Relaxed structures from a DFT study of BuOH adsorbed on hydroxylated monoclinic ZrO2(-111), with 4.5 bridging OH per nm²

They can include metastable forms and reference structures, such as a clean host or a free molecule. Learned potentials proposed many of the starting structures, and made any amorphous part.

A slab (C4H22O79Zr36), relaxed in r2SCAN+rVV10 with the first 45 atoms held:
141
Lattice="11.9703 0 0 -4.9808 11.1149 0 0 0 31" pbc="T T F"
H 0.136 2.003 5.001
H 6.455 5.707 5.001
H 0.808 9.414 5
H 7.439 2.711 5.131
H 1.79 6.416 5.131
H -3.862 10.115 5.135
O -0.314 2.757 5.399
O 6.005 6.461 5.4
O 0.357 10.167 5.4
O 7.946 3.331 5.665
O 2.297 7.037 5.664
O -3.355 10.739 5.665
O 10.665 0.424 6.316
O 5.014 4.129 6.315
O -0.636 7.834 6.316
O 4.149 0.677 6.63
O 8.146 0.699 6.563
Zr 9.684 2.355 6.648
O -1.501 4.382 6.631
O 2.496 4.404 6.561
Zr 4.033 6.059 6.648
O -3.155 8.109 6.562
O 4.819 8.087 6.63
Zr -1.617 9.764 6.647
Zr 3.741 2.632 7.046
Zr -1.91 6.337 7.046
Zr 4.411 10.042 7.046
Zr 6.226 0.108 7.101
Zr 0.575 3.813 7.1
Zr 6.894 7.518 7.101
O 1.75 2.014 7.175
O 8.07 5.719 7.178
O 2.42 9.424 7.178
Zr 0.501 0.4 7.405
Zr 6.821 4.106 7.405
Zr 1.17 7.811 7.405
O 5.89 2.14 7.743
O 0.24 5.845 7.743
O 6.559 9.55 7.743
O -0.659 2.231 8.026
O 5.661 5.936 8.027
O 0.011 9.641 8.027
O 8.57 3.07 8.241
O 2.919 6.775 8.241
O -2.731 10.48 8.24
O 3.8 3.015 8.982
O -1.861 6.703 8.99
O 4.473 10.425 8.986
O 6.685 0.193 9.311
O 1.026 3.903 9.316
O 7.355 7.598 9.323
O 0.239 0.313 9.546
O 6.569 4.022 9.544
O 0.907 7.721 9.543
Zr 5.559 2.031 9.837
Zr -0.092 5.737 9.845
Zr 6.231 9.441 9.852
O 4.25 0.463 10.019
O 4.918 7.876 10.017
O -1.405 4.166 10.054
Zr -0.271 2.336 10.18
Zr 6.038 6.041 10.175
Zr 0.385 9.745 10.167
Zr 8.624 3.551 10.279
Zr 2.969 7.261 10.256
Zr -2.681 10.965 10.257
O 9.743 1.73 10.441
O 4.091 5.436 10.411
O -1.566 9.132 10.408
Zr 8.426 0.153 10.567
Zr 2.774 3.868 10.576
Zr -2.88 7.567 10.589
O 1.803 1.872 10.857
O 8.097 5.56 10.913
O 2.449 9.282 10.871
O 7.3 1.996 11.098
O 1.651 5.704 11.108
O -4.003 9.406 11.113
O 4.555 2.912 11.422
O -1.115 6.601 11.435
O 5.211 10.304 11.447
O -0.183 2.794 12.196
O 6.083 6.529 12.204
O 0.431 10.199 12.189
O 3.336 7.365 12.393
O -2.313 11.067 12.395
O 8.965 3.645 12.512
O 8.086 0.039 12.661
O 2.459 3.754 12.668
O -3.222 7.465 12.686
Zr 1.549 1.769 13.02
Zr 2.186 9.179 13.015
Zr 7.826 5.482 13.055
O 0.253 0.171 13.259
Zr 7.724 2.025 13.297
Zr 2.127 5.791 13.324
O 0.935 7.586 13.279
Zr -3.556 9.497 13.328
Zr 4.584 3.261 13.365
O 6.588 3.867 13.353
Zr -1.07 6.981 13.373
Zr 5.25 10.712 13.39
O 5.781 1.442 13.73
Zr -1.245 3.612 13.814
O 0.174 5.218 13.792
O 4.181 5.229 13.796
Zr 4.962 7.264 13.791
O -1.479 8.925 13.806
Zr -0.684 10.948 13.781
O 9.741 1.554 13.894
O 6.495 8.916 13.879
O 3.333 1.763 14.122
O -2.353 5.5 14.14
O 3.988 9.194 14.107
O 0.51 2.598 14.679
O 6.691 6.308 14.783
O 1.073 9.979 14.752
O 3.009 6.865 15.028
O -2.656 10.555 15.034
H 7.203 6.965 15.266
H 1.584 10.609 15.273
H 1.9 0.206 15.432
H 2.552 7.62 15.417
O 7.839 2.38 15.496
H 0.39 2.379 15.604
H 8.807 2.732 15.731
O 10.097 3.387 15.841
H 5.909 2.93 15.867
H 9.94 4.263 16.207
H 4.783 1.145 16.311
C 6.887 3.029 16.346
H 7.116 4.098 16.395
H 7.113 0.369 17.055
C 4.986 0.719 17.298
H -0.258 10.775 17.267
C 6.438 0.926 17.714
C 6.868 2.392 17.723
H 4.305 1.213 17.996
H 7.867 2.484 18.16
H 6.189 2.975 18.355
H 6.59 0.505 18.712

A slab (C4H22O79Zr36), relaxed in r2SCAN+rVV10 with the first 45 atoms held:
141
Lattice="11.9703 0 0 -4.9808 11.1149 0 0 0 31" pbc="T T F"
H 0.136 2.003 5.001
H 6.455 5.707 5.001
H 0.808 9.414 5
H 7.439 2.711 5.131
H 1.79 6.416 5.131
H -3.862 10.115 5.135
O -0.314 2.757 5.399
O 6.005 6.461 5.4
O 0.357 10.167 5.4
O 7.946 3.331 5.665
O 2.297 7.037 5.664
O -3.355 10.739 5.665
O 10.665 0.424 6.316
O 5.014 4.129 6.315
O -0.636 7.834 6.316
O 4.149 0.677 6.63
O 8.146 0.699 6.563
Zr 9.684 2.355 6.648
O -1.501 4.382 6.631
O 2.496 4.404 6.561
Zr 4.033 6.059 6.648
O -3.155 8.109 6.562
O 4.819 8.087 6.63
Zr -1.617 9.764 6.647
Zr 3.741 2.632 7.046
Zr -1.91 6.337 7.046
Zr 4.411 10.042 7.046
Zr 6.226 0.108 7.101
Zr 0.575 3.813 7.1
Zr 6.894 7.518 7.101
O 1.75 2.014 7.175
O 8.07 5.719 7.178
O 2.42 9.424 7.178
Zr 0.501 0.4 7.405
Zr 6.821 4.106 7.405
Zr 1.17 7.811 7.405
O 5.89 2.14 7.743
O 0.24 5.845 7.743
O 6.559 9.55 7.743
O -0.659 2.231 8.026
O 5.661 5.936 8.027
O 0.011 9.641 8.027
O 8.57 3.07 8.241
O 2.919 6.775 8.241
O -2.731 10.48 8.24
O 3.8 3.015 8.983
O -1.86 6.703 8.99
O 4.472 10.425 8.986
O 6.685 0.193 9.312
O 1.027 3.904 9.317
O 7.355 7.599 9.323
O 0.24 0.313 9.546
O 6.569 4.022 9.545
O 0.907 7.721 9.543
Zr 5.558 2.032 9.839
Zr -0.091 5.737 9.846
Zr 6.231 9.441 9.851
O 4.251 0.463 10.021
O 4.918 7.877 10.017
O -1.405 4.166 10.052
Zr -0.271 2.337 10.18
Zr 6.038 6.04 10.174
Zr 0.385 9.744 10.165
Zr 8.624 3.551 10.279
Zr 2.969 7.261 10.256
Zr -2.682 10.966 10.256
O 9.743 1.73 10.44
O 4.091 5.436 10.409
O -1.566 9.132 10.407
Zr 8.426 0.154 10.567
Zr 2.774 3.868 10.579
Zr -2.879 7.567 10.589
O 1.804 1.872 10.857
O 8.098 5.56 10.911
O 2.449 9.281 10.872
O 7.3 1.996 11.1
O 1.652 5.703 11.111
O -4.003 9.406 11.114
O 4.558 2.913 11.428
O -1.113 6.601 11.437
O 5.211 10.305 11.445
O -0.18 2.8 12.194
O 6.083 6.527 12.198
O 0.432 10.197 12.188
O 3.334 7.366 12.393
O -2.315 11.067 12.392
O 8.961 3.648 12.512
O 8.083 0.039 12.662
O 2.46 3.753 12.673
O -3.221 7.463 12.687
Zr 1.548 1.771 13.02
Zr 2.184 9.179 13.016
Zr 7.828 5.481 13.053
O 0.256 0.173 13.267
Zr 7.724 2.025 13.299
Zr 2.129 5.79 13.329
O 0.937 7.586 13.29
Zr -3.554 9.496 13.326
Zr 4.586 3.258 13.373
O 6.591 3.865 13.366
Zr -1.069 6.977 13.376
Zr 5.251 10.714 13.385
O 5.781 1.439 13.729
Zr -1.249 3.607 13.819
O 0.177 5.216 13.795
O 4.185 5.229 13.794
Zr 4.963 7.27 13.784
O -1.478 8.924 13.799
Zr -0.687 10.947 13.772
O 9.756 1.561 13.861
O 6.492 8.918 13.871
O 3.334 1.756 14.123
O -2.353 5.497 14.144
O 3.986 9.198 14.106
O 0.517 2.603 14.684
O 6.691 6.32 14.763
O 1.071 9.991 14.763
O 3.022 6.864 15.031
O -2.649 10.552 15.033
H 7.202 6.96 15.27
H 1.61 10.616 15.261
H 1.907 0.206 15.426
H 2.566 7.619 15.422
O 7.835 2.241 15.516
H 0.342 2.313 15.582
H 8.764 2.649 15.781
O 10.076 3.323 15.827
H 5.814 4.06 16.003
H 6.061 1.587 16.249
H 9.955 4.173 16.263
C 6.865 2.255 16.568
H 7.974 4.927 16.593
C 6.298 3.625 16.887
H 5.961 6.301 17.309
C 7.321 4.623 17.417
H 7.336 1.828 17.46
H 5.512 3.473 17.637
C 6.657 5.853 18.021
H 7.953 4.134 18.168
H 7.39 6.61 18.308
H 6.086 5.588 18.914

A slab (C4H22O79Zr36), relaxed in r2SCAN+rVV10 with the first 45 atoms held:
141
Lattice="11.9703 0 0 -4.9808 11.1149 0 0 0 31" pbc="T T F"
H 0.136 2.003 5.001
H 6.455 5.707 5.001
H 0.808 9.414 5
H 7.439 2.711 5.131
H 1.79 6.416 5.131
H -3.862 10.115 5.135
O -0.314 2.757 5.399
O 6.005 6.461 5.4
O 0.357 10.167 5.4
O 7.946 3.331 5.665
O 2.297 7.037 5.664
O -3.355 10.739 5.665
O 10.665 0.424 6.316
O 5.014 4.129 6.315
O -0.636 7.834 6.316
O 4.149 0.677 6.63
O 8.146 0.699 6.563
Zr 9.684 2.355 6.648
O -1.501 4.382 6.631
O 2.496 4.404 6.561
Zr 4.033 6.059 6.648
O -3.155 8.109 6.562
O 4.819 8.087 6.63
Zr -1.617 9.764 6.647
Zr 3.741 2.632 7.046
Zr -1.91 6.337 7.046
Zr 4.411 10.042 7.046
Zr 6.226 0.108 7.101
Zr 0.575 3.813 7.1
Zr 6.894 7.518 7.101
O 1.75 2.014 7.175
O 8.07 5.719 7.178
O 2.42 9.424 7.178
Zr 0.501 0.4 7.405
Zr 6.821 4.106 7.405
Zr 1.17 7.811 7.405
O 5.89 2.14 7.743
O 0.24 5.845 7.743
O 6.559 9.55 7.743
O -0.659 2.231 8.026
O 5.661 5.936 8.027
O 0.011 9.641 8.027
O 8.57 3.07 8.241
O 2.919 6.775 8.241
O -2.731 10.48 8.24
O 3.799 3.015 8.981
O -1.861 6.702 8.99
O 4.472 10.425 8.987
O 6.685 0.192 9.312
O 1.026 3.903 9.316
O 7.354 7.598 9.323
O 0.239 0.313 9.546
O 6.569 4.022 9.544
O 0.907 7.721 9.543
Zr 5.559 2.031 9.838
Zr -0.091 5.737 9.845
Zr 6.23 9.441 9.852
O 4.251 0.463 10.021
O 4.917 7.876 10.018
O -1.403 4.166 10.056
Zr -0.271 2.336 10.181
Zr 6.038 6.041 10.175
Zr 0.385 9.744 10.166
Zr 8.625 3.55 10.279
Zr 2.969 7.261 10.257
Zr -2.682 10.966 10.255
O 9.744 1.729 10.44
O 4.091 5.437 10.411
O -1.567 9.132 10.405
Zr 8.426 0.153 10.568
Zr 2.773 3.868 10.576
Zr -2.88 7.568 10.588
O 1.802 1.872 10.857
O 8.098 5.56 10.911
O 2.449 9.281 10.875
O 7.302 1.996 11.097
O 1.651 5.704 11.11
O -4.004 9.407 11.112
O 4.553 2.914 11.419
O -1.112 6.604 11.436
O 5.21 10.304 11.448
O -0.184 2.79 12.2
O 6.084 6.529 12.203
O 0.43 10.192 12.189
O 3.336 7.364 12.396
O -2.317 11.067 12.393
O 8.967 3.645 12.513
O 8.085 0.04 12.662
O 2.459 3.752 12.67
O -3.222 7.464 12.684
Zr 1.547 1.767 13.021
Zr 2.184 9.18 13.019
Zr 7.83 5.483 13.051
O 0.25 0.17 13.259
Zr 7.722 2.028 13.3
O 6.589 3.865 13.342
Zr 2.129 5.79 13.327
O 0.937 7.587 13.291
Zr -3.561 9.494 13.327
Zr 4.582 3.256 13.362
Zr -1.069 6.982 13.374
Zr 5.246 10.713 13.392
O 5.776 1.442 13.696
Zr -1.245 3.611 13.819
O 0.175 5.217 13.792
O 4.183 5.225 13.796
Zr 4.964 7.264 13.792
O -1.481 8.926 13.802
Zr -0.689 10.948 13.77
O 9.736 1.554 13.9
O 6.49 8.914 13.876
O 3.333 1.757 14.127
O -2.352 5.502 14.138
O 3.985 9.195 14.11
O 0.513 2.596 14.681
O 6.689 6.298 14.778
O 1.068 9.998 14.761
O 3.016 6.859 15.032
O -2.666 10.552 15.031
H 7.204 6.923 15.299
H 1.593 10.609 15.289
H 1.872 0.198 15.422
H 2.559 7.612 15.424
O 7.828 2.394 15.514
H 0.414 2.399 15.614
H 8.794 2.742 15.733
H 6.379 3.856 15.737
O 10.101 3.393 15.842
H 5.525 1.453 16.111
H 9.947 4.271 16.207
C 6.869 3.081 16.337
H 4.208 3.494 16.683
C 5.848 2.122 16.915
H 3.235 1.23 17.145
H 7.418 3.595 17.133
C 4.628 2.85 17.467
H 6.308 1.498 17.689
C 3.556 1.888 17.957
H 2.679 2.421 18.329
H 4.93 3.524 18.276
H 3.931 1.255 18.765

The free adsorbate (C4H10O), relaxed in r2SCAN+rVV10:
15
C4H10O
C -1.384 -1.121 0.141
C 0.04 -0.895 0.633
C 0.454 0.575 0.65
C 0.438 1.243 -0.716
O 1.253 0.573 -1.673
H -1.494 -0.842 -0.909
H -1.668 -2.17 0.23
H -2.1 -0.532 0.72
H 0.735 -1.454 0.002
H 0.144 -1.297 1.645
H -0.21 1.142 1.313
H 1.462 0.666 1.075
H -0.567 1.232 -1.14
H 0.738 2.295 -0.621
H 2.158 0.585 -1.349
